Relaxed structures from a DFT study of the aqueous cleavage of the Si-Si bond of Si(SiH3)(OH)2-SiH3 (a cluster model of silicon) by HF2⁻ with NH4⁺; 3 further explicit waters, its parts already together

They can include metastable forms and fragments. Learned potentials proposed many of the starting structures.

The reactants' complex (2 F, 19 H, 1 N, 5 O and 3 Si atoms, singlet), relaxed in B3LYP-D4 in a continuum of water:
30
pbc="F F F"
O -1.158 0.786 0.809
Si -1.373 -0.755 0.215
O -0.117 -1.197 -0.776
Si -3.273 -0.616 -1.158
Si -1.529 -2.277 2.011
F 0.769 1.09 2.577
F 2.703 0.206 1.717
N 1.036 1.08 -2.119
O 3.343 1.489 -0.546
O 2.108 -2.023 0.4
O -0.918 2.846 -1.024
H -0.457 0.929 1.495
H 0.716 -1.553 -0.344
H -4.449 -0.14 -0.382
H -3.027 0.335 -2.277
H -3.597 -1.948 -1.734
H -0.308 -2.217 2.86
H -1.678 -3.667 1.502
H -2.707 -1.96 2.861
H 1.689 0.674 2.18
H 1.921 1.267 -1.591
H 0.336 1.818 -1.888
H 0.649 0.169 -1.806
H 1.219 1.063 -3.126
H 3.491 2.421 -0.325
H 3.139 1.051 0.315
H 2.365 -1.241 0.949
H 1.958 -2.742 1.032
H -1.756 2.94 -1.501
H -1.096 2.171 -0.327

The products' complex (2 F, 19 H, 1 N, 5 O and 3 Si atoms, singlet), relaxed in B3LYP-D4 in a continuum of water:
30
pbc="F F F"
O -0.358 1.552 0.121
Si 0.85 1.031 1.08
O 1.804 -0.111 0.438
Si 2.118 2.867 1.768
Si 1.142 1.813 -2.971
F 0.961 -2.446 0.079
F 0.144 0.361 2.4
N -0.764 -2.558 2.082
O -3.004 -1.052 1.259
O -0.499 -2.181 -2.039
O -1.979 -0.153 -1.124
H 1.773 2.018 -4.301
H 0.099 -2.315 -1.249
H 3.115 2.447 2.787
H 2.837 3.454 0.608
H 1.238 3.907 2.362
H -0.181 2.48 -2.96
H 2.014 2.4 -1.927
H 0.976 0.36 -2.735
H 1.476 -1.06 0.279
H -0.068 -2.558 1.282
H -1.61 -2.001 1.816
H -0.331 -2.135 2.91
H -1.04 -3.519 2.307
H -2.711 -0.692 0.387
H -3.134 -0.272 1.82
H -2.543 0.204 -1.827
H 0.083 -1.86 -2.745
H -0.955 0.923 -0.373
H -1.455 -0.9 -1.533

An intermediate (2 F, 19 H, 1 N, 5 O and 3 Si atoms, singlet), relaxed in B3LYP-D4 in a continuum of water:
30
pbc="F F F"
O 1.488 -0.784 -0.35
Si -0.12 -1.185 -0.767
O -0.328 -2.247 0.613
Si -0.392 -2.757 -2.497
Si -1.847 0.289 -0.156
F 0.084 0.049 -2.233
F 1.81 3.033 0.494
N 0.813 2.644 -2.033
O 1.842 0.983 1.653
O -0.179 0.876 3.366
O -0.941 -1.706 3.167
H 1.935 -0.28 -1.049
H 0.247 -3.027 0.63
H -0.474 -4.173 -2.028
H -1.65 -2.49 -3.254
H 0.723 -2.693 -3.485
H -2.859 0.377 -1.248
H -2.59 -0.059 1.088
H -1.308 1.667 0.03
H 1.818 2.074 1.048
H 1.196 2.808 -1.074
H 0.537 1.637 -2.139
H -0.009 3.24 -2.177
H 1.522 2.885 -2.733
H 1.7 0.269 0.973
H 1.064 0.941 2.287
H -0.526 -0.056 3.32
H -0.915 1.437 3.076
H -1.896 -1.841 3.264
H -0.746 -1.912 2.212
